Relaxed surfaces of KTaTe2 (P63/mmc)

Miller indices refer to the conventional cell with roughly a = 3.8 Å, c = 17.8 Å. A slab's termination, or an adsorbate's site, needn't be the most stable one. Unless it was free, the lattice is the bulk crystal's, which may come from another functional.

A (0001) slab (4 K, 4 Ta and 8 Te atoms), relaxed in r2SCAN+rVV10:
16
Lattice="3.8202 0 0 0 6.6168 0 0 0 32.9842" pbc="T T F"
K 0 6.584 7.911
Te 0 2.233 10.368
Te 1.91 5.49 10.411
Ta 0 0.027 12.123
Ta 1.91 3.282 12.134
Te 0 2.206 13.887
Te 1.91 5.514 13.861
K 1.91 3.318 16.497
K 0 6.607 16.487
Te 1.91 1.103 19.098
Te 0 4.411 19.123
Ta 0 0.026 20.85
Ta 1.91 3.281 20.862
Te 1.91 1.076 22.616
Te 0 4.436 22.574
K 1.91 3.341 25.073

A (0001) slab (2 K, 2 Ta and 4 Te atoms), relaxed in r2SCAN+rVV10 with the first 3 atoms held:
8
Lattice="3.8202 0 0 -1.9101 3.3084 0 0 0 30.3695" pbc="T T F"
Ta 0 0 12.136
Te 0 2.206 13.877
K 0 0 16.492
K 0 0 7.758
Te 0 2.206 10.391
Te 1.91 1.103 19.103
Ta 0 0 20.859
Te 1.91 1.103 22.599

A (10-11) slab (16 K, 16 Ta and 32 Te atoms), relaxed in r2SCAN+rVV10 with the first 26 atoms held:
64
Lattice="7.6405 0 0 1.9101 17.7356 0 0 0 28.5614" pbc="T T F"
Te 3.82 10.717 12.06
Te 7.64 10.717 12.06
Te 3.82 1.746 12.602
Te 7.64 1.746 12.602
K 1.91 7.942 12.656
K 5.73 7.942 12.656
Te 3.82 14.138 12.709
Te 7.64 14.138 12.709
Te 3.82 5.167 13.251
Te 7.64 5.167 13.251
Ta 1.91 12.222 13.468
Ta 5.73 12.222 13.468
K 1.91 16.501 14.281
K 5.73 16.501 14.281
Ta 3.82 3.045 15.093
Ta 7.64 3.045 15.093
Te 1.91 10.099 15.31
Te 5.73 10.099 15.31
Te 1.91 1.129 15.852
Te 5.73 1.129 15.852
K 3.82 7.325 15.906
K 7.64 7.325 15.906
Te 1.91 13.521 15.96
Te 5.73 13.521 15.96
Te 1.91 4.55 16.502
Te 5.73 4.55 16.502
K 3.77 16.562 7.292
Te 6.148 2.322 7.957
Te 1.919 11.394 8.774
Te 5.738 11.361 8.794
K 3.811 8.629 8.921
K 7.713 8.622 8.875
Te 2.142 2.058 9.273
Ta 4.354 3.708 9.495
Te 1.89 14.799 9.491
Te 5.738 14.785 9.469
Te 2.047 5.58 9.715
Ta 7.501 3.712 10.014
Te 5.811 5.941 9.976
Ta 3.823 12.84 10.255
Ta 7.642 12.831 10.253
K 7.579 17.586 10.256
K 3.802 17.047 11.089
Ta 2.094 3.625 11.803
Ta 5.554 3.701 11.883
Ta 7.817 11.566 16.678
Ta 3.637 11.642 16.759
K 3.838 15.956 17.472
Ta 1.907 2.427 18.307
Ta 5.729 2.436 18.308
K 7.702 15.416 18.306
Ta 5.87 11.555 18.547
Te 7.56 9.326 18.585
Te 3.684 9.687 18.846
Te 3.841 0.468 19.07
Te 7.633 0.482 19.092
Ta 1.376 11.559 19.067
Te 3.589 13.209 19.289
K 1.919 6.638 19.641
K 5.657 6.644 19.687
Te 3.811 3.873 19.787
Te 7.632 3.905 19.767
Te 7.223 12.945 20.604
K 3.871 16.441 21.27

A (10-10) slab (8 K, 8 Ta and 16 Te atoms), relaxed in r2SCAN+rVV10 with the first 12 atoms held:
32
Lattice="3.8202 0 0 0 17.4242 0 0 0 28.7937" pbc="T T F"
Te 0 2.615 12.191
Te 0 6.097 12.191
Te 1.91 11.327 13.294
Te 1.91 14.809 13.294
K 0 0 14.397
Ta 0 4.356 14.397
K 0 8.712 14.397
Ta 0 13.068 14.397
Te 1.91 2.615 15.5
Te 1.91 6.097 15.5
Te 0 11.327 16.602
Te 0 14.809 16.602
K 0 9.624 7.212
Te 1.91 7.038 8.101
Te 1.91 3.354 8.655
Ta 0 5.312 9.319
Te 0 11.358 9.986
Te 0 14.837 9.996
K 1.91 0.224 10.361
K 1.91 8.739 10.963
Ta 1.91 13.11 11.129
Ta 1.91 4.343 11.266
Ta 1.91 13.055 17.528
Ta 1.91 4.397 17.665
K 1.91 0.027 17.831
K 1.91 8.936 18.432
Te 0 2.646 18.808
Te 0 6.125 18.797
Ta 0 14.024 19.475
Te 1.91 12.066 20.138
Te 1.91 15.75 20.693
K 0 0.912 21.582

A (10-13) slab (8 K, 8 Ta and 16 Te atoms), relaxed in r2SCAN+rVV10 with the first 15 atoms held:
32
Lattice="3.8202 0 0 1.9101 20.0528 0 0 0 28.4964" pbc="T T F"
Te 1.91 13.414 11.996
Ta 3.82 11.355 12.092
Te 3.82 3.115 12.475
K 1.91 5.933 12.811
Te 3.82 8.75 13.147
Ta 3.82 0.51 13.529
Te 3.82 18.504 13.626
K 3.82 15.14 14.248
Te 3.82 11.777 14.87
Ta 1.91 9.718 14.967
Te 1.91 1.477 15.35
K 3.82 4.295 15.686
Te 1.91 7.113 16.021
Ta 3.82 18.925 16.404
Te 1.91 16.866 16.501
K 3.82 18.984 8.042
Te 1.91 2.189 8.119
K 3.82 8.189 8.982
Te 1.91 5.599 9.557
Ta 3.82 3.535 9.652
Te 1.91 10.516 10.23
Te 1.91 19.776 10.759
Ta 1.91 1.751 10.931
K 1.91 16.592 11.341
Ta 3.82 8.513 17.527
K 1.91 13.717 17.451
Te 1.91 10.516 17.693
Te 1.91 19.795 18.251
Ta 1.91 6.744 18.868
Te 3.82 4.674 19.007
K 1.91 2.062 19.6
Te 3.82 8.193 20.314

A (21-30) slab (18 K, 18 Ta and 36 Te atoms), relaxed in r2SCAN+rVV10 with the first 24 atoms held:
72
Lattice="10.1074 0 0 0 17.4242 0 0 0 26.3974" pbc="T T F"
Te 0 11.327 11.531
Te 0 14.809 11.531
K 2.166 0 11.948
Ta 2.166 4.356 11.948
K 2.166 8.712 11.948
Ta 2.166 13.068 11.948
Te 4.332 2.615 12.365
Te 4.332 6.097 12.365
Te 6.498 11.327 12.782
Te 6.498 14.809 12.782
K 8.663 0 13.199
Ta 8.663 4.356 13.199
K 8.663 8.712 13.199
Ta 8.663 13.068 13.199
Te 0.722 2.615 13.616
Te 0.722 6.097 13.616
Te 2.888 11.327 14.032
Te 2.888 14.809 14.032
K 5.054 0 14.449
Ta 5.054 4.356 14.449
K 5.054 8.712 14.449
Ta 5.054 13.068 14.449
Te 7.22 2.615 14.866
Te 7.22 6.097 14.866
K 2.984 9.022 7.598
K 2.984 17.114 7.598
Te 0.268 11.141 7.781
Te 0.268 14.995 7.781
K 8.285 0.617 7.974
K 8.285 8.095 7.974
Te 0.971 2.359 8.449
Te 0.971 6.353 8.449
Te 4.879 2.553 8.669
Te 4.879 6.159 8.669
Te 6.914 11.194 8.93
Te 6.914 14.942 8.93
Ta 2.691 4.356 9.201
Ta 1.416 13.068 9.304
Ta 8.836 13.068 9.447
Ta 0.126 4.356 10.134
Te 3.566 11.339 10.184
Te 3.566 14.798 10.184
K 5.75 0.037 10.681
Ta 5.732 4.356 10.703
K 5.75 8.675 10.681
Ta 5.747 13.068 10.656
Te 8.005 2.628 11.02
Te 8.005 6.084 11.02
Te 9.322 11.34 15.378
Te 9.322 14.796 15.378
Ta 1.472 4.356 15.742
K 1.47 8.749 15.717
Ta 1.487 13.068 15.694
K 1.47 17.388 15.717
Te 3.654 2.627 16.213
Te 3.654 6.086 16.213
Ta 7.094 13.068 16.264
Ta 8.491 4.356 16.95
Ta 5.804 4.356 17.094
Ta 4.528 13.068 17.196
Te 0.305 2.482 17.468
Te 0.305 6.23 17.468
Te 2.341 11.265 17.729
Te 2.341 14.871 17.729
Te 6.249 11.072 17.949
Te 6.249 15.065 17.949
K 9.042 9.329 18.424
K 9.042 16.807 18.424
Te 6.952 2.429 18.617
Te 6.952 6.283 18.617
K 4.236 0.31 18.799
K 4.236 8.402 18.799
